Relaxed point defects in TiBe2O4 (R-3)

Each is one defect in a periodic cell, named by the atoms that it adds and removes. Nearby atoms may have rearranged, and its site needn't be the most stable one. Unless it was free, the lattice is the bulk crystal's, which may come from another functional.

One O vacancy (Be24O47Ti12), relaxed in r2SCAN:
83
Lattice="6.4212 -3.7073 5.7595 -6.4212 -3.7073 5.7595 0 -7.4146 -5.7595" pbc="T T T"
O -1.788 -8.771 -3.595
Be -1.419 -9.543 -2.162
Be 2.579 -7.574 -2.157
Be -1.133 -5.105 -2.153
O 0.196 -9.722 -2.036
O -2.097 -6.411 -2.025
O 1.927 -6.087 -2.038
O -1.914 -8.738 -0.829
O 2.157 -8.42 -0.849
O -0.172 -5.095 -0.826
Be 1.166 -9.692 -0.711
Be -2.565 -7.252 -0.705
Be 1.452 -5.284 -0.691
O 4.225 -9.898 0.577
O -4.356 -9.816 0.584
O 0.1 -2.432 0.592
Be -3.765 -11.371 0.73
O -2.13 -11.228 0.725
O 0.33 -9.648 0.731
Ti -1.491 -9.53 0.745
Be 5.361 -8.74 0.728
Ti 2.682 -7.684 0.738
O -2.101 -6.557 0.729
O 1.869 -6.024 0.725
Ti -1.08 -5.037 0.741
O -2.236 -3.637 0.729
Be -1.544 -2.144 0.747
Ti -4.902 -8.999 2.15
Be 1.571 -5.267 2.138
O -4.307 -11.967 2.156
O 2.045 -11.18 2.164
Ti 3.816 -10.835 2.151
Be 1.128 -9.809 2.157
O 6.103 -8.87 2.153
O -4.283 -7.298 2.159
Be -2.645 -7.154 2.152
O 2.244 -3.763 2.164
Ti 1.094 -2.364 2.151
O -2.064 -8.713 2.306
O 2.232 -8.579 2.316
O -0.082 -4.984 2.293
O 0.11 -9.837 3.465
O -2.165 -6.267 3.46
O 2.079 -6.115 3.471
O 1.782 -13.438 3.609
Ti -1.083 -12.462 3.619
O -2.221 -11.059 3.612
Be -1.532 -9.573 3.612
Be 2.658 -7.677 3.614
O 4.301 -7.515 3.604
O -6.104 -5.942 3.614
Ti 4.915 -5.812 3.641
Be -1.097 -4.991 3.604
Ti -3.824 -3.957 3.611
O -2.039 -3.641 3.59
O 4.33 -2.868 3.599
Be 1.554 -12.662 5.034
O 2.24 -11.174 5.039
Ti 1.077 -9.786 5.036
O -1.791 -8.825 5.049
O 2.099 -8.268 5.047
O -4.369 -7.468 5.042
Ti -2.587 -7.166 5.022
Be -5.311 -6.122 5.039
Ti 1.511 -5.287 5.022
O -0.316 -5.17 5.034
O 2.14 -3.589 5.041
Be 3.764 -3.43 5.029
O -0.097 -12.375 5.19
O 4.363 -4.978 5.203
O -4.248 -4.841 5.179
Be -1.447 -9.551 6.48
Be 2.569 -7.57 6.477
Be -1.144 -5.108 6.475
O 0.144 -9.794 6.607
O -2.099 -6.424 6.603
O 1.915 -6.083 6.6
O -1.926 -8.767 7.802
O 2.088 -8.412 7.794
O -0.189 -5.089 7.804
Be 1.131 -9.727 7.93
Be -2.57 -7.263 7.922
Be 1.424 -5.269 7.927
